Relaxed structures from a DFT study of Ir on W's site in free-standing monolayer 2H-WSe2

They can include metastable forms and reference structures, such as a clean host or a free molecule. Learned potentials proposed many of the starting structures, and made any amorphous part.

A slab (IrSe72W35, charge +2, net moment 1 μB), relaxed in r2SCAN+rVV10:
108
Lattice="19.7951 0 0 -9.8975 17.143 0 0 0 19" pbc="T T F"
Se 3.287 1.905 7.837
Se 6.592 1.905 7.836
Se 9.898 1.904 7.83
Se 13.203 1.906 7.835
Se 16.508 1.906 7.837
Se 0 2.006 7.816
Se -1.654 4.808 7.827
Se 1.654 4.808 7.828
Se 4.949 4.763 7.83
Se 8.247 4.755 7.833
Se 11.548 4.755 7.833
Se 14.846 4.763 7.83
Se -3.303 7.631 7.834
Se 0 7.645 7.83
Se 3.303 7.631 7.833
Se 6.598 7.609 7.831
Se 9.898 7.604 7.832
Se 13.198 7.609 7.831
Se -4.952 10.473 7.834
Se -1.651 10.487 7.833
Se 1.651 10.487 7.833
Se 4.952 10.473 7.834
Se 8.242 10.451 7.833
Se 11.553 10.45 7.833
Se -6.584 13.318 7.806
Se -3.302 13.337 7.839
Se 0 13.341 7.832
Se 3.302 13.337 7.839
Se 6.584 13.318 7.806
Se 9.898 13.278 7.823
Se -4.958 16.183 7.822
Se -1.655 16.197 7.836
Se 1.655 16.196 7.836
Se 4.958 16.184 7.822
Se -8.31 16.18 7.913
Se 8.311 16.181 7.913
W 6.58 0 9.5
W 9.898 0.007 9.5
W 13.215 0 9.5
Ir 0.001 0.211 9.499
W -1.64 2.911 9.5
W 1.641 2.91 9.5
W 4.94 2.862 9.5
W 8.248 2.852 9.501
W 11.548 2.852 9.5
W 14.855 2.862 9.5
W 0 5.746 9.501
W 3.309 5.725 9.501
W 6.596 5.708 9.501
W 9.897 5.705 9.501
W 13.199 5.708 9.501
W 16.487 5.725 9.501
W -1.652 8.584 9.501
W 1.652 8.584 9.501
W 4.955 8.57 9.501
W 8.246 8.553 9.5
W 11.55 8.553 9.5
W 14.84 8.57 9.501
W -3.304 11.429 9.501
W 0 11.439 9.501
W 3.305 11.429 9.501
W 6.602 11.428 9.5
W 9.898 11.392 9.5
W 13.194 11.428 9.5
W 8.237 14.175 9.5
W 11.559 14.174 9.5
W -4.967 14.288 9.5
W -1.649 14.292 9.501
W 1.65 14.292 9.5
W 4.967 14.288 9.5
W -6.582 17.137 9.5
W 6.582 17.137 9.499
Se -8.31 16.18 11.085
Se 8.312 16.181 11.085
Se 3.287 1.905 11.163
Se 6.592 1.905 11.165
Se 9.898 1.904 11.17
Se 13.203 1.905 11.165
Se 16.508 1.905 11.163
Se 0 2.005 11.183
Se -1.654 4.807 11.174
Se 1.654 4.807 11.173
Se 4.949 4.763 11.171
Se 8.248 4.755 11.168
Se 11.548 4.755 11.168
Se 14.846 4.762 11.171
Se -3.303 7.631 11.168
Se 0 7.645 11.171
Se 3.303 7.631 11.168
Se 6.598 7.609 11.17
Se 9.898 7.605 11.169
Se 13.198 7.609 11.17
Se -4.952 10.474 11.167
Se -1.651 10.487 11.168
Se 1.651 10.487 11.168
Se 4.952 10.474 11.167
Se 8.242 10.451 11.168
Se 11.553 10.451 11.168
Se -6.584 13.318 11.194
Se -3.302 13.337 11.162
Se 0 13.342 11.169
Se 3.302 13.337 11.162
Se 6.584 13.319 11.194
Se 9.898 13.279 11.177
Se -4.958 16.183 11.178
Se -1.655 16.197 11.165
Se 1.655 16.197 11.165
Se 4.959 16.184 11.178

A slab (IrSe72W35, net moment 1 μB), relaxed in r2SCAN+rVV10:
108
Lattice="19.7951 0 0 -9.8975 17.143 0 0 0 19" pbc="T T F"
Se 3.286 1.909 7.842
Se 6.593 1.899 7.838
Se 9.9 1.899 7.831
Se 13.208 1.899 7.84
Se 16.512 1.898 7.842
Se 0.006 2.055 7.782
Se -1.655 4.809 7.833
Se 1.655 4.816 7.828
Se 4.948 4.762 7.83
Se 8.247 4.752 7.834
Se 11.551 4.752 7.834
Se 14.85 4.76 7.831
Se -3.302 7.635 7.833
Se -0.001 7.65 7.829
Se 3.302 7.635 7.832
Se 6.596 7.609 7.831
Se 9.898 7.603 7.83
Se 13.201 7.608 7.832
Se 8.238 10.448 7.836
Se 11.558 10.448 7.835
Se -4.953 10.48 7.831
Se -1.651 10.489 7.831
Se 1.65 10.489 7.832
Se 4.951 10.476 7.831
Se -6.604 13.334 7.809
Se -3.308 13.337 7.841
Se 0 13.34 7.83
Se 3.305 13.335 7.841
Se 6.593 13.322 7.806
Se 9.898 13.252 7.807
Se -4.952 16.176 7.802
Se -1.653 16.192 7.835
Se 1.655 16.191 7.835
Se 4.956 16.178 7.816
Se 8.33 16.183 7.938
Se -8.366 16.227 7.964
W 9.9 0 9.498
Ir -0.066 0.307 9.5
W 8.25 2.848 9.497
W 11.549 2.849 9.498
W -1.641 2.911 9.5
W 1.653 2.927 9.499
W 4.942 2.862 9.498
W 14.861 2.86 9.5
W -3.309 5.733 9.499
W 3.307 5.733 9.498
W 6.596 5.707 9.497
W 9.899 5.703 9.497
W 13.202 5.705 9.498
W 0.002 5.755 9.499
W 8.246 8.547 9.497
W 11.55 8.547 9.497
W -4.952 8.576 9.498
W -1.651 8.588 9.498
W 1.65 8.588 9.498
W 4.952 8.574 9.498
W -6.593 11.437 9.497
W -3.305 11.427 9.497
W -0.001 11.439 9.498
W 3.304 11.426 9.498
W 6.59 11.432 9.498
W 9.899 11.388 9.498
W 8.269 14.137 9.499
W 11.513 14.157 9.498
W -4.971 14.296 9.497
W -1.648 14.288 9.497
W 1.648 14.288 9.498
W 4.968 14.288 9.499
W -6.532 17.136 9.498
W -3.318 17.128 9.497
W 3.316 17.13 9.499
W 6.562 17.127 9.501
Se -8.364 16.226 11.034
Se 8.331 16.181 11.063
Se 3.287 1.909 11.155
Se 6.593 1.899 11.158
Se 9.899 1.9 11.165
Se 13.207 1.9 11.158
Se 16.511 1.898 11.158
Se 0.007 2.055 11.218
Se -1.655 4.81 11.166
Se 1.655 4.816 11.17
Se 4.949 4.762 11.166
Se 8.247 4.753 11.161
Se 11.55 4.753 11.162
Se 14.849 4.761 11.167
Se -3.303 7.637 11.164
Se 3.303 7.635 11.164
Se 6.596 7.609 11.164
Se 9.898 7.603 11.164
Se 13.201 7.609 11.163
Se -0.001 7.651 11.169
Se 8.238 10.447 11.16
Se 11.559 10.448 11.16
Se -4.954 10.48 11.164
Se -1.652 10.49 11.164
Se 1.65 10.489 11.164
Se 4.951 10.475 11.165
Se -6.603 13.334 11.186
Se -3.308 13.337 11.154
Se -0.001 13.339 11.166
Se 3.305 13.335 11.156
Se 6.593 13.321 11.192
Se 9.899 13.251 11.19
Se -4.951 16.175 11.193
Se -1.654 16.191 11.16
Se 1.654 16.19 11.162
Se 4.955 16.177 11.183

A slab (IrSe72W35, net moment 1 μB), relaxed in r2SCAN+rVV10:
108
Lattice="19.7951 0 0 -9.8975 17.143 0 0 0 19" pbc="T T F"
Se 0.038 2.164 7.588
Se 16.536 1.836 7.834
Se 3.339 1.896 7.799
Se 6.621 1.901 7.836
Se 9.914 1.901 7.844
Se 13.215 1.885 7.841
Se 14.856 4.748 7.834
Se -1.661 4.839 7.774
Se 4.972 4.783 7.823
Se 8.265 4.765 7.844
Se 11.56 4.758 7.846
Se 1.687 4.863 7.759
Se -3.311 7.645 7.838
Se -0.002 7.668 7.819
Se 3.311 7.652 7.836
Se 6.611 7.631 7.859
Se 9.905 7.625 7.868
Se 13.195 7.624 7.857
Se -4.968 10.493 7.871
Se -1.664 10.496 7.853
Se 1.643 10.493 7.856
Se 4.944 10.474 7.877
Se 8.251 10.48 7.897
Se 11.532 10.49 7.895
Se -3.32 13.34 7.875
Se -0.012 13.336 7.861
Se 3.287 13.321 7.878
Se 6.575 13.295 7.911
Se -6.638 13.357 7.9
Se 4.941 16.147 7.899
Se -4.943 16.171 7.852
Se -1.65 16.188 7.854
Se 1.647 16.178 7.857
Se 9.872 13.35 7.966
Se 8.224 16.125 7.961
Se -8.323 16.293 8.031
W -1.596 2.904 9.369
W 1.69 2.94 9.362
W 0.01 5.743 9.448
W 3.383 0.03 9.539
W 6.599 0.001 9.516
W 9.899 0.001 9.515
W 11.568 2.849 9.508
W 14.878 2.833 9.492
W 4.964 2.875 9.481
W 8.263 2.857 9.506
W -3.293 5.729 9.487
W 3.312 5.742 9.485
W 6.611 5.716 9.507
W 9.911 5.707 9.517
W 13.212 5.705 9.508
W -4.951 8.574 9.522
W -1.654 8.584 9.505
W 1.648 8.581 9.506
W 4.947 8.565 9.527
W 8.252 8.563 9.541
W 11.554 8.565 9.538
W -3.307 11.432 9.532
W -0.012 11.432 9.524
W 3.283 11.419 9.54
W -4.963 14.291 9.55
W -1.657 14.291 9.527
W 1.634 14.28 9.533
W 3.287 17.139 9.526
W 6.58 11.393 9.567
W 9.888 11.412 9.583
W 13.189 11.434 9.554
W 4.919 14.243 9.569
W 8.147 14.239 9.639
W -8.229 14.297 9.612
W 6.6 17.069 9.572
Ir 9.735 16.631 9.805
Se 0.04 1.776 10.896
Se 16.592 1.923 11.122
Se 3.276 1.966 11.123
Se -1.617 4.748 11.106
Se 1.643 4.763 11.113
Se 6.6 1.921 11.164
Se 9.911 1.909 11.175
Se 13.228 1.909 11.175
Se 14.876 4.743 11.156
Se 4.95 4.769 11.157
Se 8.257 4.756 11.175
Se 11.567 4.751 11.175
Se -3.29 7.612 11.172
Se -0.003 7.611 11.154
Se 3.288 7.612 11.177
Se 6.596 7.6 11.191
Se 9.907 7.599 11.196
Se 13.211 7.599 11.188
Se 4.917 10.44 11.213
Se 8.238 10.441 11.232
Se -4.945 10.467 11.201
Se -1.656 10.471 11.188
Se 1.627 10.464 11.191
Se 11.556 10.455 11.222
Se -6.581 13.317 11.242
Se -3.299 13.335 11.199
Se -0.018 13.332 11.195
Se 3.254 13.312 11.218
Se -4.914 16.199 11.221
Se -1.648 16.202 11.184
Se 1.634 16.192 11.191
Se 4.892 16.175 11.212
Se 6.514 13.248 11.272
Se 9.886 13.303 11.264
Se -8.16 16.187 11.282
Se 8.038 16.06 11.412

A slab (IrSe72W35, net moment 1 μB), relaxed in r2SCAN+rVV10:
108
Lattice="19.7951 0 0 -9.8975 17.143 0 0 0 19" pbc="T T F"
Se -0.007 2.122 7.74
Se -1.669 4.854 7.842
Se 3.261 1.867 7.9
Se 6.574 1.894 7.891
Se 9.89 1.898 7.88
Se 13.203 1.901 7.874
Se 16.51 1.912 7.863
Se 4.938 4.749 7.876
Se 8.238 4.746 7.882
Se 11.543 4.75 7.877
Se 1.658 4.827 7.867
Se 14.842 4.769 7.861
Se 3.304 7.641 7.874
Se 6.592 7.602 7.88
Se 9.894 7.597 7.879
Se 13.197 7.61 7.876
Se -3.307 7.653 7.868
Se 0.002 7.668 7.861
Se 8.243 10.442 7.886
Se 11.56 10.441 7.888
Se -4.95 10.481 7.879
Se -1.65 10.502 7.877
Se 1.656 10.5 7.876
Se 4.956 10.477 7.878
Se 9.92 13.243 7.873
Se -6.606 13.322 7.888
Se -3.31 13.341 7.895
Se 0.003 13.348 7.879
Se 3.316 13.344 7.884
Se 6.61 13.319 7.855
Se -4.982 16.177 7.897
Se -1.661 16.193 7.889
Se 1.661 16.196 7.882
Se 4.978 16.19 7.865
Se 8.323 16.16 7.922
Se -8.391 16.189 8.062
Ir -0.167 0.41 9.442
W 9.9 0.001 9.547
W 13.226 -0.001 9.539
W 8.238 2.844 9.548
W 11.548 2.846 9.541
W 1.598 2.913 9.521
W 4.916 2.853 9.549
W 14.858 2.867 9.526
W -1.626 2.954 9.498
W -3.314 5.746 9.528
W 3.309 5.738 9.539
W 6.585 5.697 9.546
W 9.892 5.697 9.545
W 13.2 5.704 9.538
W -0.011 5.771 9.524
W 8.243 8.54 9.547
W 11.548 8.54 9.548
W -4.952 8.577 9.542
W -1.649 8.596 9.537
W 1.652 8.595 9.539
W 4.95 8.574 9.544
W -3.302 11.43 9.549
W 0.004 11.446 9.544
W 3.311 11.434 9.543
W 6.597 11.428 9.546
W 8.292 14.145 9.546
W 1.658 14.293 9.544
W 4.982 14.294 9.54
W 6.629 17.127 9.523
W -6.588 11.416 9.555
W 9.903 11.374 9.555
W 11.521 14.148 9.592
W -4.966 14.28 9.567
W -1.648 14.289 9.551
W -6.614 17.104 9.583
W -3.32 17.133 9.555
Se 8.392 16.176 11.097
Se 3.243 1.897 11.2
Se 6.575 1.901 11.211
Se 9.897 1.9 11.211
Se 13.217 1.905 11.197
Se 16.53 1.915 11.168
Se -0.021 2.046 11.217
Se 8.239 4.748 11.21
Se 11.55 4.749 11.205
Se -1.662 4.826 11.192
Se 1.641 4.816 11.189
Se 4.932 4.755 11.214
Se 14.852 4.761 11.199
Se -3.3 7.639 11.203
Se 3.298 7.638 11.209
Se 6.589 7.601 11.211
Se 9.895 7.594 11.214
Se 13.203 7.601 11.208
Se 0 7.654 11.204
Se 8.236 10.437 11.213
Se 11.56 10.432 11.218
Se -4.944 10.468 11.218
Se -1.645 10.491 11.209
Se 1.656 10.495 11.208
Se 4.954 10.477 11.211
Se -3.297 13.332 11.216
Se 0.009 13.345 11.213
Se 3.319 13.345 11.201
Se 6.605 13.325 11.23
Se -4.957 16.177 11.24
Se -1.652 16.193 11.213
Se 1.669 16.197 11.205
Se 4.999 16.198 11.205
Se 9.892 13.232 11.254
Se -6.586 13.295 11.255
Se -8.239 16.103 11.26

A slab (IrSe72W35, net moment 3 μB), relaxed in r2SCAN+rVV10:
108
Lattice="19.7951 0 0 -9.8975 17.143 0 0 0 19" pbc="T T F"
Se 6.604 1.901 7.846
Se 9.898 1.903 7.835
Se 13.195 1.902 7.825
Se 16.502 1.9 7.819
Se 0.036 2.009 7.79
Se -1.653 4.801 7.809
Se 1.663 4.814 7.81
Se 4.958 4.764 7.84
Se 8.252 4.76 7.839
Se 11.549 4.761 7.834
Se 14.848 4.764 7.825
Se -3.303 7.632 7.831
Se -0.001 7.639 7.83
Se 3.305 7.629 7.833
Se 6.603 7.616 7.837
Se 9.901 7.616 7.839
Se 13.198 7.619 7.835
Se -4.952 10.481 7.842
Se -1.655 10.485 7.834
Se 1.643 10.479 7.832
Se 4.943 10.466 7.833
Se 8.251 10.467 7.84
Se 11.553 10.472 7.846
Se -6.596 13.341 7.845
Se -0.01 13.333 7.834
Se 3.281 13.323 7.83
Se 6.56 13.295 7.81
Se 8.174 16.106 7.789
Se -4.954 16.184 7.845
Se -1.656 16.19 7.842
Se 1.636 16.187 7.831
Se 4.913 16.173 7.809
Se 3.317 1.897 7.853
Se -3.307 13.338 7.852
Se 9.913 13.322 7.853
Se -8.338 16.243 7.998
Ir 19.436 0.206 9.4
W 3.363 0.01 9.547
W 9.896 0 9.502
W -1.626 2.906 9.466
W 1.706 2.939 9.489
W 4.96 2.863 9.511
W 8.256 2.856 9.506
W 11.552 2.853 9.497
W 14.851 2.854 9.483
W -3.299 5.722 9.49
W 0 5.732 9.489
W 3.304 5.729 9.5
W 6.604 5.716 9.504
W 9.902 5.712 9.503
W 13.202 5.712 9.497
W -4.95 8.572 9.502
W -1.653 8.581 9.498
W 1.651 8.579 9.498
W 4.951 8.57 9.502
W 8.249 8.565 9.504
W 11.552 8.565 9.506
W -6.592 11.431 9.514
W -3.3 11.426 9.507
W -0.004 11.431 9.501
W 3.293 11.423 9.498
W 6.588 11.417 9.5
W 9.898 11.415 9.511
W 8.205 14.196 9.49
W 11.57 14.225 9.547
W -4.955 14.289 9.524
W -1.648 14.287 9.508
W 1.64 14.283 9.498
W 4.933 14.276 9.489
W -3.299 17.136 9.514
W 3.292 17.138 9.49
W 6.568 17.097 9.466
Se 0.036 1.946 11.115
Se 16.517 1.892 11.123
Se 8.23 16.137 11.116
Se 3.305 1.927 11.178
Se 6.609 1.906 11.174
Se 9.907 1.904 11.168
Se 13.208 1.902 11.154
Se -1.648 4.775 11.156
Se 1.65 4.807 11.175
Se 4.955 4.772 11.17
Se 8.254 4.761 11.169
Se 11.555 4.757 11.163
Se 14.855 4.753 11.154
Se -3.298 7.62 11.162
Se -0.002 7.63 11.16
Se 3.301 7.628 11.167
Se 6.6 7.618 11.17
Se 9.901 7.613 11.169
Se 13.202 7.611 11.167
Se -4.946 10.47 11.173
Se -1.649 10.477 11.17
Se 1.646 10.478 11.166
Se 4.941 10.47 11.167
Se 8.242 10.466 11.17
Se 11.551 10.465 11.174
Se -6.577 13.315 11.211
Se -3.293 13.329 11.174
Se -0.001 13.332 11.17
Se 3.288 13.329 11.16
Se 6.559 13.31 11.175
Se 9.881 13.316 11.178
Se -8.226 16.178 11.183
Se -4.922 16.18 11.211
Se -1.643 16.191 11.173
Se 1.649 16.189 11.162
Se 4.938 16.182 11.156

A slab (IrSe72W35, net moment 3 μB), relaxed in r2SCAN+rVV10:
108
Lattice="19.7951 0 0 -9.8975 17.143 0 0 0 19" pbc="T T F"
Se 3.309 1.91 7.836
Se 6.605 1.905 7.836
Se 9.898 1.905 7.833
Se 13.192 1.905 7.836
Se 16.488 1.91 7.837
Se -1.647 4.79 7.814
Se 1.648 4.79 7.815
Se 4.952 4.767 7.836
Se 8.249 4.762 7.835
Se 11.547 4.762 7.835
Se 14.844 4.767 7.836
Se -3.3 7.623 7.835
Se 0.001 7.63 7.837
Se 3.301 7.623 7.835
Se 6.599 7.619 7.834
Se 9.898 7.618 7.835
Se 13.197 7.619 7.833
Se -4.946 10.473 7.835
Se -1.647 10.477 7.833
Se 1.649 10.477 7.833
Se 4.947 10.473 7.835
Se 8.246 10.472 7.836
Se 11.551 10.472 7.836
Se -6.572 13.321 7.815
Se -3.289 13.328 7.837
Se 0.001 13.332 7.833
Se 3.291 13.328 7.837
Se 6.574 13.321 7.815
Se 9.898 13.323 7.836
Se -4.925 16.175 7.815
Se -1.645 16.19 7.835
Se 1.646 16.19 7.835
Se 4.926 16.175 7.814
Se 0.001 1.917 7.888
Se -8.236 16.184 7.887
Se 8.238 16.185 7.888
Ir 0.002 0 9.5
W 3.382 0.006 9.5
W 9.898 0.002 9.5
W 16.414 0.006 9.5
W 1.697 2.925 9.5
W 4.957 2.861 9.5
W 8.252 2.857 9.5
W 11.544 2.857 9.5
W 14.84 2.861 9.5
W 18.1 2.926 9.5
W -3.293 5.719 9.5
W 0.001 5.722 9.5
W 3.294 5.719 9.5
W 6.601 5.717 9.5
W 9.898 5.714 9.5
W 13.196 5.717 9.5
W -4.95 8.571 9.5
W -1.652 8.577 9.5
W 1.653 8.577 9.5
W 4.951 8.571 9.5
W 8.247 8.568 9.5
W 11.55 8.568 9.5
W -6.59 11.431 9.5
W -3.295 11.423 9.5
W 0.001 11.429 9.5
W 3.296 11.423 9.5
W 6.592 11.431 9.5
W 9.898 11.42 9.5
W 8.213 14.211 9.5
W 11.584 14.212 9.5
W -4.941 14.282 9.5
W -1.642 14.285 9.5
W 1.644 14.285 9.5
W 4.943 14.282 9.5
W -3.297 17.136 9.5
W 3.298 17.136 9.5
Se 0.001 1.915 11.111
Se -8.237 16.185 11.112
Se 8.24 16.185 11.111
Se 3.309 1.91 11.164
Se 6.605 1.905 11.164
Se 9.898 1.905 11.166
Se 13.192 1.905 11.164
Se 16.488 1.91 11.163
Se -1.647 4.79 11.186
Se 1.648 4.79 11.186
Se 4.952 4.767 11.164
Se 8.249 4.762 11.165
Se 11.547 4.762 11.165
Se 14.844 4.767 11.164
Se -3.3 7.623 11.165
Se 0.001 7.63 11.163
Se 3.302 7.623 11.165
Se 6.599 7.619 11.166
Se 9.898 7.618 11.165
Se 13.197 7.619 11.166
Se -4.946 10.473 11.165
Se -1.647 10.477 11.168
Se 1.649 10.477 11.168
Se 4.947 10.473 11.165
Se 8.246 10.471 11.164
Se 11.551 10.471 11.164
Se -6.572 13.321 11.186
Se -3.289 13.328 11.163
Se 0.001 13.332 11.168
Se 3.291 13.328 11.163
Se 6.574 13.321 11.186
Se 9.898 13.323 11.164
Se -4.925 16.175 11.185
Se -1.645 16.19 11.165
Se 1.646 16.19 11.165
Se 4.926 16.175 11.186

A slab (IrSe72W35, charge +1), relaxed in r2SCAN+rVV10:
108
Lattice="19.7951 0 0 -9.8975 17.143 0 0 0 19" pbc="T T F"
Se 3.273 1.902 7.838
Se 6.584 1.902 7.834
Se 9.899 1.899 7.829
Se 13.213 1.901 7.838
Se 16.521 1.901 7.843
Se -0.001 2.058 7.785
Se 8.246 4.749 7.83
Se 11.551 4.749 7.832
Se -1.656 4.822 7.828
Se 1.656 4.822 7.827
Se 4.944 4.761 7.825
Se 14.851 4.759 7.828
Se -3.302 7.639 7.83
Se 3.303 7.64 7.829
Se 6.594 7.604 7.829
Se 9.898 7.596 7.828
Se 13.202 7.603 7.83
Se 0 7.656 7.825
Se 8.236 10.436 7.835
Se 11.558 10.436 7.834
Se -4.954 10.477 7.829
Se -1.652 10.496 7.831
Se 1.653 10.496 7.831
Se 4.955 10.478 7.831
Se 9.897 13.225 7.803
Se -6.607 13.323 7.808
Se -3.313 13.342 7.838
Se 0.001 13.347 7.831
Se 3.314 13.342 7.842
Se 6.607 13.323 7.812
Se -4.98 16.184 7.821
Se -1.661 16.197 7.836
Se 1.664 16.197 7.838
Se 4.981 16.184 7.827
Se -8.368 16.18 7.94
Se 8.366 16.179 7.942
W 9.898 0.004 9.498
Ir -0.001 0.324 9.502
W 8.245 2.847 9.496
W 11.551 2.847 9.498
W -1.627 2.924 9.5
W 1.627 2.923 9.498
W 4.93 2.862 9.495
W 14.866 2.862 9.501
W -3.31 5.736 9.498
W 3.311 5.735 9.495
W 6.592 5.701 9.495
W 9.898 5.698 9.496
W 13.204 5.701 9.498
W 0 5.762 9.497
W 8.245 8.538 9.498
W 11.55 8.538 9.497
W -1.651 8.592 9.496
W 1.651 8.592 9.496
W 4.953 8.574 9.497
W 14.843 8.574 9.497
W -6.596 11.427 9.498
W -3.309 11.432 9.497
W 0 11.446 9.497
W 3.309 11.431 9.499
W 6.597 11.426 9.501
W 9.898 11.369 9.5
W 8.294 14.135 9.503
W 11.501 14.136 9.5
W -4.98 14.291 9.497
W -1.653 14.292 9.497
W 1.654 14.292 9.5
W 4.981 14.291 9.503
W -6.607 17.132 9.498
W -3.329 17.14 9.496
W 3.33 17.14 9.502
W 6.609 17.132 9.504
Se -8.365 16.18 11.06
Se 8.368 16.179 11.064
Se 3.275 1.904 11.156
Se 6.584 1.903 11.158
Se 9.897 1.9 11.166
Se 13.211 1.903 11.162
Se 16.521 1.904 11.161
Se 0.001 2.061 11.216
Se 8.245 4.749 11.161
Se 11.55 4.75 11.163
Se -1.655 4.825 11.168
Se 1.657 4.824 11.166
Se 4.944 4.761 11.166
Se 14.851 4.762 11.169
Se -3.302 7.64 11.164
Se 3.303 7.639 11.163
Se 6.593 7.602 11.164
Se 9.898 7.594 11.166
Se 13.202 7.604 11.165
Se 0 7.657 11.168
Se 8.237 10.433 11.164
Se 11.56 10.434 11.163
Se -4.953 10.477 11.165
Se -1.652 10.495 11.163
Se 1.652 10.494 11.164
Se 4.953 10.475 11.167
Se 9.899 13.223 11.2
Se -6.605 13.322 11.189
Se -3.312 13.341 11.156
Se -0.001 13.346 11.166
Se 3.312 13.34 11.159
Se 6.606 13.32 11.193
Se -4.979 16.185 11.173
Se -1.662 16.197 11.159
Se 1.661 16.197 11.162
Se 4.98 16.185 11.179

A slab (IrSe72W35, charge +1, net moment 2 μB), relaxed in r2SCAN+rVV10:
108
Lattice="19.7951 0 0 -9.8975 17.143 0 0 0 19" pbc="T T F"
Se 3.284 1.896 7.839
Se 6.592 1.902 7.834
Se 9.891 1.904 7.832
Se 13.185 1.906 7.835
Se 16.474 1.926 7.83
Se -1.656 4.807 7.812
Se 1.646 4.783 7.826
Se 4.944 4.757 7.834
Se 8.242 4.758 7.834
Se 11.54 4.761 7.833
Se 14.835 4.772 7.833
Se -3.303 7.627 7.833
Se 0.002 7.633 7.835
Se 3.301 7.623 7.834
Se 6.595 7.613 7.832
Se 9.893 7.612 7.833
Se 13.193 7.616 7.831
Se -4.943 10.468 7.833
Se -1.644 10.479 7.832
Se 1.655 10.481 7.832
Se 4.955 10.477 7.835
Se 8.244 10.464 7.835
Se 11.551 10.46 7.833
Se -6.562 13.304 7.811
Se -3.286 13.327 7.835
Se 0.008 13.335 7.832
Se 3.307 13.337 7.841
Se 6.595 13.336 7.811
Se 9.905 13.302 7.83
Se -4.932 16.176 7.826
Se -1.645 16.19 7.834
Se 1.654 16.194 7.835
Se 4.95 16.185 7.811
Se -0.033 1.955 7.859
Se -8.222 16.136 7.859
Se 8.333 16.239 7.944
W 9.899 0.003 9.5
W 16.426 0.031 9.5
Ir 0.172 0.099 9.5
W 1.64 2.895 9.499
W 4.94 2.851 9.499
W 8.242 2.853 9.5
W 11.537 2.857 9.5
W 14.83 2.869 9.5
W 18.077 2.941 9.5
W -3.303 5.724 9.5
W -0.005 5.726 9.5
W 3.296 5.716 9.5
W 6.592 5.71 9.5
W 9.891 5.71 9.5
W 13.188 5.717 9.5
W -1.651 8.578 9.5
W 1.654 8.579 9.5
W 4.953 8.57 9.5
W 8.243 8.561 9.5
W 11.546 8.561 9.5
W 14.842 8.568 9.5
W -6.591 11.42 9.5
W -3.294 11.423 9.5
W 0.006 11.431 9.5
W 3.305 11.428 9.5
W 6.601 11.439 9.5
W 9.9 11.407 9.5
W 8.241 14.209 9.5
W 11.586 14.183 9.499
W -4.941 14.274 9.499
W -1.64 14.285 9.5
W 1.652 14.29 9.5
W 4.968 14.296 9.5
W -6.571 17.115 9.499
W -3.299 17.139 9.5
W 3.31 17.139 9.5
Se -0.033 1.955 11.14
Se -8.221 16.136 11.139
Se 8.334 16.239 11.055
Se 3.284 1.896 11.159
Se 6.592 1.902 11.165
Se 9.891 1.904 11.168
Se 13.185 1.906 11.165
Se 16.474 1.926 11.17
Se -1.656 4.806 11.188
Se 1.646 4.782 11.173
Se 4.944 4.757 11.165
Se 8.242 4.758 11.166
Se 11.54 4.761 11.166
Se 14.835 4.772 11.167
Se -3.303 7.627 11.167
Se 0.002 7.633 11.164
Se 3.301 7.623 11.165
Se 6.595 7.613 11.168
Se 9.893 7.612 11.166
Se 13.193 7.616 11.168
Se -4.943 10.468 11.166
Se -1.644 10.479 11.167
Se 1.655 10.481 11.167
Se 4.955 10.477 11.164
Se 8.244 10.464 11.165
Se 11.551 10.46 11.166
Se -6.562 13.304 11.188
Se -3.286 13.327 11.164
Se 0.008 13.335 11.167
Se 3.307 13.337 11.159
Se 6.595 13.336 11.189
Se 9.906 13.302 11.17
Se -4.933 16.176 11.173
Se -1.645 16.19 11.165
Se 1.654 16.194 11.165
Se 4.95 16.185 11.189
